Relaxed structures from a DFT study of Ni on Co's site at the basal ⟨a⟩ edge dislocation in Co (P63/mmc)

They can include metastable forms and reference structures, such as a clean host or a free molecule. Learned potentials proposed many of the starting structures, and made any amorphous part.

The defect in the dipole's cell (Co743Ni, net moment 1234.2 μB), relaxed in RPBE with the first 502 atoms held:
744
Lattice="39.1538 0 0 0.0682 24.4975 2.1788 0 0 8.7151" pbc="T T T"
Co 9.427 5.296 0.511
Co 12.111 5.293 0.528
Co 6.728 5.303 0.561
Co 14.832 5.261 0.603
Co 19.924 0.987 0.742
Co 17.309 1.12 0.718
Co 14.694 1.227 0.691
Co 6.795 1.272 0.68
Co 9.428 1.291 0.673
Co 12.07 1.279 0.676
Co 25.227 4.828 0.71
Co 22.678 4.904 0.705
Co 20.113 5.01 0.694
Co 17.511 5.135 0.667
Co 25.126 0.775 0.777
Co 22.529 0.862 0.76
Co 5.88 9.446 0.857
Co 10.704 9.447 0.927
Co 8.297 9.457 0.914
Co 13.114 9.45 0.887
Co 8.098 3.301 1.234
Co 10.758 3.294 1.22
Co 16.056 3.208 1.316
Co 13.414 3.287 1.257
Co 24.245 15.09 1.342
Co 23.881 2.838 1.432
Co 21.295 2.939 1.408
Co 18.688 3.068 1.37
Co 24.046 6.899 1.417
Co 21.556 6.989 1.432
Co 24.162 10.996 1.392
Co 21.711 11.099 1.433
Co 21.816 15.221 1.413
Co 19.091 7.109 1.463
Co 16.668 7.256 1.538
Co 19.27 11.233 1.478
Co 16.831 11.371 1.524
Co 19.377 15.364 1.459
Co 2.073 15.455 1.482
Co 4.541 15.55 1.504
Co 16.923 15.485 1.489
Co 7.018 15.61 1.521
Co 9.498 15.634 1.53
Co 11.977 15.621 1.527
Co 14.454 15.571 1.511
Co 7.053 11.51 1.598
Co 9.497 11.519 1.625
Co 11.937 11.513 1.614
Co 14.385 11.471 1.573
Co 7.105 7.394 1.748
Co 14.284 7.38 1.679
Co 9.499 7.357 1.81
Co 11.901 7.366 1.789
Co 29.078 17.145 2.542
Co 26.68 17.123 2.584
Co 31.478 17.118 2.581
Co 8.084 5.301 2.708
Co 10.768 5.293 2.689
Co 13.466 5.29 2.739
Co 26.629 12.991 2.748
Co 24.3 17.139 2.715
Co 33.857 17.119 2.71
Co 16.184 5.202 2.819
Co 24.104 8.946 2.848
Co 24.179 13.047 2.793
Co 21.736 13.16 2.842
Co 21.909 17.282 2.842
Co 36.248 17.255 2.838
Co 23.828 0.813 2.948
Co 21.228 0.921 2.93
Co 18.617 1.054 2.909
Co 5.487 1.244 2.867
Co 16.001 1.18 2.883
Co 8.109 1.286 2.854
Co 10.75 1.288 2.852
Co 13.384 1.26 2.861
Co 23.953 4.862 2.887
Co 21.398 4.954 2.88
Co 18.818 5.07 2.862
Co 21.639 9.041 2.872
Co 19.189 9.169 2.905
Co 19.297 13.301 2.887
Co 16.854 13.429 2.932
Co 19.474 17.422 2.902
Co 38.682 17.392 2.898
Co 2 17.507 2.923
Co 17 17.535 2.927
Co 4.494 17.596 2.936
Co 14.507 17.618 2.94
Co 6.996 17.656 2.944
Co 9.501 17.681 2.947
Co 12.005 17.668 2.946
Co 1.774 21.559 2.94
Co 17.234 21.588 2.938
Co 4.356 21.657 2.92
Co 6.929 21.723 2.91
Co 12.077 21.736 2.91
Co 14.652 21.68 2.919
Co 9.502 21.751 2.907
Co 26.424 0.747 2.964
Co 16.754 9.315 2.956
Co 14.325 9.43 3.032
Co 4.591 13.5 2.958
Co 14.402 13.522 2.971
Co 7.047 13.562 2.987
Co 9.499 13.581 2.998
Co 11.949 13.57 2.994
Co 22.46 21.324 3.022
Co 35.703 21.3 3.024
Co 38.328 21.434 2.974
Co 19.834 21.465 2.972
Co 9.501 9.449 3.107
Co 7.091 9.462 3.068
Co 11.908 9.45 3.091
Co 25.101 21.222 3.082
Co 27.752 21.205 3.129
Co 30.413 21.201 3.13
Co 33.064 21.208 3.083
Co 6.774 3.299 3.437
Co 9.428 3.297 3.399
Co 12.088 3.293 3.412
Co 27.871 15.05 3.433
Co 17.375 3.14 3.523
Co 14.736 3.26 3.465
Co 25.459 15.054 3.483
Co 25.169 2.801 3.617
Co 22.59 2.884 3.6
Co 19.995 3.001 3.57
Co 22.799 6.94 3.602
Co 20.319 7.046 3.622
Co 22.936 11.042 3.591
Co 25.389 10.961 3.555
Co 20.49 11.164 3.634
Co 23.031 15.149 3.56
Co 20.598 15.294 3.617
Co 3.142 19.59 3.646
Co 15.861 19.616 3.647
Co 5.689 19.667 3.643
Co 8.231 19.712 3.642
Co 10.772 19.718 3.642
Co 13.314 19.685 3.644
Co 21.213 23.411 3.63
Co 18.601 23.545 3.607
Co 3.012 23.633 3.595
Co 5.606 23.722 3.579
Co 13.402 23.739 3.573
Co 15.998 23.662 3.589
Co 8.2 23.768 3.565
Co 10.802 23.773 3.561
Co 17.873 7.18 3.671
Co 18.051 11.304 3.68
Co 15.61 11.429 3.727
Co 18.152 15.428 3.654
Co 3.305 15.506 3.672
Co 15.69 15.533 3.68
Co 5.779 15.585 3.692
Co 8.258 15.627 3.706
Co 10.738 15.632 3.709
Co 13.216 15.601 3.699
Co 34.491 19.244 3.732
Co 23.664 19.266 3.73
Co 21.01 19.397 3.677
Co 37.147 19.369 3.677
Co 0.583 19.487 3.654
Co 18.421 19.517 3.656
Co 26.449 23.228 3.676
Co 29.087 23.209 3.681
Co 23.829 23.294 3.657
Co 15.473 7.331 3.782
Co 5.828 11.487 3.755
Co 8.277 11.519 3.794
Co 10.717 11.517 3.803
Co 13.16 11.499 3.775
Co 26.388 19.205 3.81
Co 29.078 19.205 3.846
Co 31.767 19.197 3.812
Co 13.095 7.382 3.925
Co 8.299 7.373 3.97
Co 10.701 7.354 3.988
Co 27.876 17.14 4.731
Co 30.28 17.137 4.73
Co 25.489 17.111 4.819
Co 32.668 17.101 4.815
Co 6.728 5.302 4.919
Co 9.427 5.296 4.868
Co 12.111 5.294 4.886
Co 25.404 13.011 4.948
Co 14.694 1.227 5.049
Co 6.795 1.272 5.037
Co 9.428 1.291 5.031
Co 12.07 1.279 5.034
Co 17.511 5.135 5.024
Co 14.831 5.261 4.96
Co 25.342 8.911 5.017
Co 22.87 8.989 5.038
Co 22.956 13.097 4.997
Co 20.517 13.23 5.044
Co 23.109 17.205 4.966
Co 35.048 17.182 4.961
Co 25.126 0.775 5.135
Co 22.529 0.862 5.118
Co 19.924 0.987 5.099
Co 17.309 1.12 5.075
Co 25.227 4.828 5.067
Co 22.678 4.904 5.063
Co 20.113 5.01 5.052
Co 20.412 9.102 5.065
Co 17.97 9.241 5.106
Co 18.077 13.368 5.088
Co 15.628 13.481 5.131
Co 37.459 17.326 5.054
Co 20.697 17.355 5.057
Co 0.76 17.452 5.092
Co 18.241 17.482 5.096
Co 3.245 17.555 5.109
Co 5.744 17.63 5.119
Co 13.257 17.647 5.123
Co 15.755 17.58 5.113
Co 8.248 17.673 5.125
Co 10.753 17.679 5.126
Co 0.477 21.499 5.134
Co 18.531 21.53 5.132
Co 3.067 21.612 5.108
Co 15.941 21.639 5.106
Co 5.642 21.695 5.093
Co 8.215 21.742 5.087
Co 10.789 21.749 5.087
Co 13.364 21.713 5.092
Co 5.88 9.446 5.214
Co 15.539 9.382 5.171
Co 13.114 9.45 5.245
Co 5.819 13.536 5.153
Co 8.274 13.576 5.174
Co 10.724 13.579 5.176
Co 13.175 13.552 5.164
Co 34.384 21.243 5.232
Co 23.78 21.263 5.231
Co 21.144 21.395 5.174
Co 37.018 21.367 5.176
Co 10.704 9.447 5.285
Co 8.297 9.457 5.272
Co 26.425 21.207 5.288
Co 29.083 21.204 5.315
Co 31.741 21.198 5.289
Co 8.099 3.301 5.591
Co 10.759 3.294 5.577
Co 13.414 3.287 5.615
Co 26.667 15.046 5.632
Co 29.075 15.052 5.604
Co 18.688 3.068 5.727
Co 16.056 3.208 5.674
Co 24.162 10.996 5.749
Co 24.245 15.089 5.7
Co 6.902 23.75 5.75
Co 9.5 23.775 5.739
Co 12.103 23.761 5.744
Co 23.881 2.838 5.789
Co 21.295 2.939 5.766
Co 24.046 6.899 5.774
Co 21.556 6.989 5.789
Co 19.091 7.109 5.82
Co 21.711 11.099 5.791
Co 19.27 11.233 5.835
Co 21.816 15.221 5.771
Co 19.377 15.364 5.816
Co 2.073 15.455 5.839
Co 16.923 15.485 5.847
Co 38.447 19.429 5.842
Co 1.865 19.542 5.828
Co 19.71 19.459 5.843
Co 4.416 19.633 5.823
Co 17.138 19.57 5.829
Co 6.96 19.694 5.821
Co 9.501 19.72 5.82
Co 12.043 19.706 5.822
Co 14.587 19.655 5.824
Co 22.522 23.348 5.822
Co 25.137 23.254 5.847
Co 19.906 23.478 5.797
Co 17.298 23.608 5.777
Co 4.309 23.683 5.766
Co 14.7 23.706 5.76
Co 16.668 7.256 5.895
Co 16.831 11.371 5.882
Co 14.385 11.471 5.93
Co 4.541 15.55 5.861
Co 7.018 15.61 5.879
Co 9.498 15.634 5.888
Co 11.977 15.621 5.884
Co 14.454 15.571 5.869
Co 22.325 19.331 5.877
Co 35.831 19.305 5.878
Co 27.766 23.214 5.859
Co 14.284 7.38 6.036
Co 7.053 11.51 5.956
Co 9.497 11.519 5.982
Co 11.937 11.513 5.972
Co 25.026 19.218 5.951
Co 27.737 19.205 6.015
Co 30.42 19.202 6.016
Co 33.129 19.204 5.953
Co 7.105 7.393 6.106
Co 11.901 7.366 6.147
Co 9.498 7.357 6.167
Co 26.68 17.123 6.941
Co 29.078 17.146 6.9
Co 31.477 17.117 6.939
Co 10.768 5.293 7.047
Co 8.084 5.301 7.065
Co 13.467 5.29 7.097
Co 26.629 12.991 7.106
Co 24.3 17.137 7.073
Co 33.857 17.12 7.067
Co 5.487 1.244 7.225
Co 16.001 1.18 7.24
Co 8.109 1.286 7.211
Co 10.75 1.288 7.21
Co 13.385 1.26 7.218
Co 23.953 4.862 7.244
Co 21.398 4.954 7.237
Co 18.818 5.07 7.22
Co 16.184 5.202 7.176
Co 24.104 8.946 7.205
Co 21.639 9.041 7.229
Co 24.179 13.047 7.151
Co 21.736 13.16 7.199
Co 19.297 13.3 7.245
Co 21.909 17.282 7.2
Co 36.248 17.255 7.195
Co 26.424 0.747 7.322
Co 23.828 0.813 7.305
Co 21.228 0.921 7.288
Co 18.617 1.054 7.266
Co 19.189 9.169 7.262
Co 16.754 9.314 7.314
Co 16.854 13.429 7.289
Co 4.591 13.5 7.315
Co 14.402 13.522 7.328
Co 7.047 13.562 7.345
Co 19.474 17.422 7.259
Co 38.682 17.392 7.256
Co 2 17.507 7.28
Co 17.001 17.535 7.285
Co 4.494 17.596 7.293
Co 14.507 17.618 7.297
Co 6.996 17.656 7.302
Co 9.501 17.681 7.305
Co 12.005 17.668 7.304
Co 38.328 21.434 7.332
Co 19.834 21.465 7.33
Co 1.774 21.558 7.298
Co 17.234 21.588 7.296
Co 4.356 21.658 7.278
Co 6.929 21.723 7.268
Co 12.077 21.736 7.267
Co 14.652 21.68 7.276
Co 9.502 21.751 7.265
Co 14.325 9.43 7.389
Co 7.091 9.461 7.426
Co 11.908 9.45 7.449
Co 9.499 13.581 7.356
Co 11.949 13.57 7.351
Co 25.101 21.222 7.439
Co 33.064 21.208 7.441
Co 22.461 21.324 7.38
Co 35.703 21.3 7.382
Co 9.501 9.449 7.464
Co 27.753 21.205 7.486
Co 30.413 21.201 7.487
Co 6.773 3.299 7.794
Co 9.428 3.296 7.756
Co 12.088 3.293 7.769
Co 14.736 3.26 7.823
Co 25.459 15.055 7.841
Co 27.871 15.051 7.79
Co 19.995 3.001 7.927
Co 17.375 3.14 7.881
Co 22.936 11.042 7.948
Co 25.389 10.961 7.912
Co 23.031 15.149 7.917
Co 5.605 23.722 7.937
Co 13.402 23.739 7.93
Co 15.998 23.662 7.947
Co 8.2 23.768 7.922
Co 10.802 23.773 7.919
Co 25.169 2.801 7.975
Co 22.59 2.884 7.958
Co 22.799 6.94 7.959
Co 20.319 7.046 7.98
Co 17.873 7.18 8.028
Co 20.49 11.164 7.992
Co 18.051 11.304 8.037
Co 20.598 15.294 7.975
Co 18.152 15.428 8.011
Co 3.305 15.506 8.03
Co 15.69 15.532 8.037
Co 5.779 15.585 8.049
Co 21.01 19.397 8.035
Co 37.147 19.368 8.035
Co 0.583 19.487 8.012
Co 18.421 19.517 8.013
Co 3.142 19.59 8.003
Co 15.861 19.616 8.005
Co 5.689 19.667 8
Co 8.231 19.712 7.999
Co 10.772 19.718 8
Co 13.314 19.685 8.001
Co 26.449 23.228 8.033
Co 29.087 23.209 8.039
Co 23.829 23.294 8.014
Co 21.214 23.411 7.987
Co 18.601 23.545 7.965
Co 3.012 23.633 7.953
Co 15.473 7.33 8.139
Co 15.61 11.429 8.085
Co 5.828 11.487 8.112
Co 13.16 11.5 8.132
Co 8.258 15.627 8.063
Co 10.738 15.632 8.067
Co 13.216 15.601 8.056
Co 34.491 19.245 8.09
Co 23.664 19.265 8.088
Co 8.276 11.519 8.152
Co 10.717 11.517 8.16
Co 26.389 19.205 8.168
Co 29.079 19.205 8.204
Co 31.768 19.196 8.169
Co 8.298 7.372 8.327
Co 10.701 7.354 8.346
Co 13.095 7.382 8.282
Co 27.876 17.14 9.089
Co 30.281 17.137 9.088
Co 25.489 17.112 9.176
Co 32.668 17.101 9.172
Co 25.404 13.012 9.306
Co 23.109 17.205 9.323
Co 35.048 17.182 9.318
Co 25.342 8.911 9.374
Co 22.87 8.989 9.395
Co 20.412 9.102 9.423
Co 22.956 13.097 9.354
Co 20.517 13.23 9.401
Co 18.077 13.368 9.446
Co 37.459 17.326 9.411
Co 20.697 17.355 9.415
Co 0.76 17.452 9.449
Co 5.642 21.695 9.45
Co 8.215 21.742 9.444
Co 10.789 21.749 9.444
Co 13.364 21.713 9.449
Co 17.97 9.241 9.464
Co 15.539 9.382 9.529
Co 5.819 13.536 9.511
Co 15.628 13.481 9.489
Co 8.274 13.576 9.531
Co 10.724 13.579 9.534
Co 13.175 13.551 9.521
Co 18.241 17.482 9.453
Co 3.245 17.555 9.466
Co 5.744 17.63 9.477
Co 13.257 17.647 9.48
Co 15.755 17.58 9.471
Co 8.248 17.673 9.482
Co 10.753 17.679 9.484
Co 21.144 21.395 9.532
Co 37.018 21.367 9.533
Co 0.477 21.499 9.492
Co 18.531 21.53 9.49
Co 3.066 21.612 9.465
Co 15.941 21.639 9.463
Co 26.425 21.207 9.645
Co 31.741 21.198 9.647
Co 34.384 21.243 9.589
Co 23.78 21.263 9.588
Co 29.083 21.204 9.672
Co 26.667 15.047 9.99
Co 29.075 15.052 9.961
Co 17.298 23.608 10.134
Co 4.309 23.683 10.124
Co 6.902 23.75 10.108
Co 14.7 23.706 10.117
Co 9.5 23.776 10.097
Co 12.103 23.761 10.102
Co 22.325 19.33 10.234
Co 35.831 19.305 10.236
Co 38.447 19.429 10.2
Co 1.865 19.542 10.185
Co 19.71 19.459 10.2
Co 4.416 19.632 10.18
Co 17.138 19.57 10.187
Co 6.96 19.694 10.178
Co 9.501 19.72 10.178
Co 12.043 19.706 10.179
Co 14.587 19.655 10.181
Co 27.766 23.214 10.216
Co 22.522 23.348 10.18
Co 25.137 23.254 10.204
Co 19.906 23.478 10.154
Co 25.026 19.219 10.308
Co 33.129 19.204 10.31
Co 27.738 19.205 10.373
Co 30.42 19.201 10.373
Co 4.012 5.226 0.641
Co 38.115 0.956 0.746
Co 1.569 1.085 0.725
Co 4.181 1.202 0.7
Co 27.769 4.785 0.712
Co 30.311 4.782 0.713
Co 32.85 4.816 0.714
Co 35.397 4.888 0.71
Co 37.956 4.983 0.704
Co 1.379 5.101 0.685
Co 27.724 0.731 0.791
Co 30.326 0.726 0.792
Co 32.924 0.762 0.779
Co 35.516 0.84 0.764
Co 2.815 3.167 1.345
Co 5.452 3.278 1.287
Co 29.031 2.748 1.447
Co 26.457 2.773 1.443
Co 31.605 2.764 1.446
Co 34.179 2.826 1.437
Co 36.755 2.917 1.42
Co 0.197 3.031 1.391
Co 26.546 6.84 1.409
Co 29.05 6.818 1.407
Co 31.556 6.834 1.408
Co 34.061 6.885 1.419
Co 36.551 6.967 1.43
Co 39.034 7.077 1.448
Co 26.615 10.937 1.364
Co 29.066 10.918 1.356
Co 31.516 10.931 1.363
Co 33.973 10.976 1.387
Co 36.425 11.069 1.425
Co 36.335 15.195 1.408
Co 2.325 7.209 1.495
Co 38.872 11.2 1.465
Co 2.159 11.333 1.507
Co 38.774 15.332 1.452
Co 4.726 7.352 1.607
Co 4.603 11.448 1.552
Co 29.07 12.981 2.729
Co 31.512 12.983 2.747
Co 2.686 5.163 2.847
Co 5.365 5.279 2.782
Co 26.58 8.887 2.83
Co 29.059 8.865 2.824
Co 31.538 8.879 2.83
Co 34.017 8.931 2.846
Co 33.962 13.029 2.789
Co 36.408 13.133 2.836
Co 34.219 0.796 2.95
Co 36.814 0.895 2.933
Co 0.264 1.02 2.915
Co 2.875 1.147 2.892
Co 26.498 4.802 2.89
Co 29.04 4.779 2.891
Co 31.581 4.795 2.891
Co 34.124 4.849 2.89
Co 36.673 4.934 2.886
Co 0.085 5.041 2.875
Co 36.489 9.018 2.867
Co 38.946 9.134 2.893
Co 2.234 9.27 2.933
Co 38.848 13.267 2.879
Co 2.139 13.396 2.918
Co 29.025 0.724 2.973
Co 31.626 0.739 2.966
Co 4.666 9.403 2.997
Co 30.278 15.047 3.431
Co 1.503 3.099 3.549
Co 4.133 3.23 3.496
Co 27.841 10.924 3.537
Co 30.29 10.92 3.536
Co 32.691 15.042 3.48
Co 27.744 2.755 3.625
Co 30.318 2.752 3.626
Co 32.891 2.79 3.622
Co 35.466 2.863 3.61
Co 38.051 2.971 3.586
Co 27.798 6.824 3.586
Co 30.303 6.821 3.586
Co 25.295 6.865 3.591
Co 32.806 6.855 3.59
Co 35.308 6.923 3.601
Co 37.799 7.02 3.615
Co 1.109 7.141 3.645
Co 32.744 10.948 3.552
Co 35.2 11.023 3.586
Co 37.65 11.133 3.624
Co 35.12 15.125 3.554
Co 37.553 15.264 3.611
Co 0.845 15.396 3.647
Co 36.955 23.382 3.635
Co 0.411 23.512 3.613
Co 3.531 7.281 3.72
Co 0.94 11.266 3.664
Co 3.38 11.396 3.708
Co 31.726 23.219 3.677
Co 34.343 23.274 3.66
Co 5.916 7.396 3.861
Co 27.85 12.983 4.913
Co 30.29 12.979 4.912
Co 32.737 12.998 4.946
Co 1.378 5.101 5.043
Co 4.012 5.226 4.999
Co 27.82 8.871 5.004
Co 30.298 8.867 5.004
Co 32.778 8.9 5.015
Co 35.255 8.972 5.032
Co 35.186 13.075 4.993
Co 37.627 13.199 5.037
Co 27.724 0.731 5.149
Co 30.327 0.726 5.15
Co 32.924 0.763 5.137
Co 35.516 0.84 5.121
Co 38.114 0.957 5.104
Co 1.569 1.085 5.083
Co 4.181 1.202 5.058
Co 27.769 4.785 5.069
Co 30.311 4.782 5.07
Co 32.852 4.818 5.069
Co 35.397 4.885 5.063
Co 37.953 4.985 5.06
Co 37.719 9.073 5.057
Co 1.015 9.201 5.09
Co 3.45 9.34 5.14
Co 0.915 13.333 5.077
Co 3.364 13.452 5.117
Co 5.452 3.277 5.645
Co 31.483 15.038 5.63
Co 0.197 3.033 5.748
Co 2.816 3.167 5.702
Co 26.615 10.937 5.722
Co 29.065 10.918 5.714
Co 31.516 10.929 5.72
Co 33.972 10.976 5.747
Co 33.904 15.072 5.695
Co 29.031 2.748 5.804
Co 26.456 2.773 5.801
Co 31.605 2.766 5.803
Co 34.177 2.826 5.796
Co 36.756 2.918 5.779
Co 26.546 6.84 5.767
Co 29.05 6.818 5.765
Co 31.553 6.833 5.766
Co 34.056 6.885 5.777
Co 36.559 6.969 5.786
Co 39.037 7.077 5.805
Co 36.426 11.069 5.785
Co 38.873 11.199 5.822
Co 36.335 15.194 5.765
Co 38.774 15.332 5.81
Co 33.036 23.24 5.85
Co 35.649 23.324 5.826
Co 38.261 23.447 5.803
Co 1.712 23.574 5.783
Co 2.326 7.209 5.854
Co 2.16 11.333 5.864
Co 4.603 11.448 5.91
Co 30.409 23.209 5.859
Co 4.727 7.352 5.964
Co 5.365 5.279 7.139
Co 29.07 12.981 7.086
Co 31.512 12.982 7.104
Co 33.962 13.03 7.147
Co 2.875 1.147 7.249
Co 26.498 4.802 7.247
Co 29.04 4.779 7.249
Co 31.581 4.795 7.249
Co 34.122 4.849 7.246
Co 36.674 4.934 7.243
Co 0.084 5.042 7.233
Co 2.686 5.163 7.204
Co 26.58 8.887 7.188
Co 29.059 8.865 7.181
Co 31.538 8.88 7.188
Co 34.018 8.93 7.203
Co 36.487 9.016 7.224
Co 36.408 13.135 7.193
Co 38.848 13.266 7.236
Co 29.026 0.724 7.33
Co 31.626 0.74 7.323
Co 34.219 0.795 7.308
Co 36.815 0.894 7.291
Co 0.264 1.021 7.273
Co 38.946 9.135 7.251
Co 2.234 9.27 7.291
Co 2.138 13.396 7.276
Co 4.666 9.403 7.354
Co 30.278 15.047 7.789
Co 32.691 15.042 7.838
Co 38.049 2.974 7.943
Co 1.503 3.099 7.906
Co 4.133 3.23 7.853
Co 27.797 6.824 7.944
Co 30.301 6.821 7.944
Co 25.295 6.865 7.948
Co 32.806 6.855 7.944
Co 27.841 10.924 7.894
Co 30.29 10.919 7.894
Co 32.745 10.945 7.909
Co 35.2 11.032 7.942
Co 35.12 15.125 7.912
Co 27.744 2.755 7.982
Co 30.319 2.752 7.983
Co 32.892 2.793 7.978
Co 35.466 2.853 7.967
Ni 35.309 6.923 7.956
Co 37.801 7.019 7.968
Co 1.109 7.14 8.003
Co 37.65 11.13 7.981
Co 0.939 11.266 8.022
Co 37.553 15.264 7.969
Co 0.845 15.396 8.004
Co 31.726 23.219 8.035
Co 34.343 23.275 8.018
Co 36.955 23.382 7.992
Co 0.41 23.512 7.971
Co 3.532 7.281 8.078
Co 3.38 11.396 8.066
Co 5.916 7.396 8.219
Co 27.85 12.983 9.27
Co 30.29 12.979 9.269
Co 32.737 12.999 9.303
Co 27.819 8.871 9.362
Co 30.298 8.867 9.362
Co 32.776 8.902 9.374
Co 35.254 8.971 9.392
Co 37.722 9.076 9.417
Co 1.015 9.2 9.448
Co 35.186 13.076 9.35
Co 37.627 13.2 9.394
Co 0.916 13.334 9.435
Co 3.451 9.34 9.498
Co 3.364 13.452 9.475
Co 31.483 15.039 9.988
Co 33.904 15.071 10.053
Co 1.712 23.575 10.14
Co 30.409 23.209 10.216
Co 33.036 23.239 10.207
Co 35.649 23.324 10.184
Co 38.261 23.446 10.16
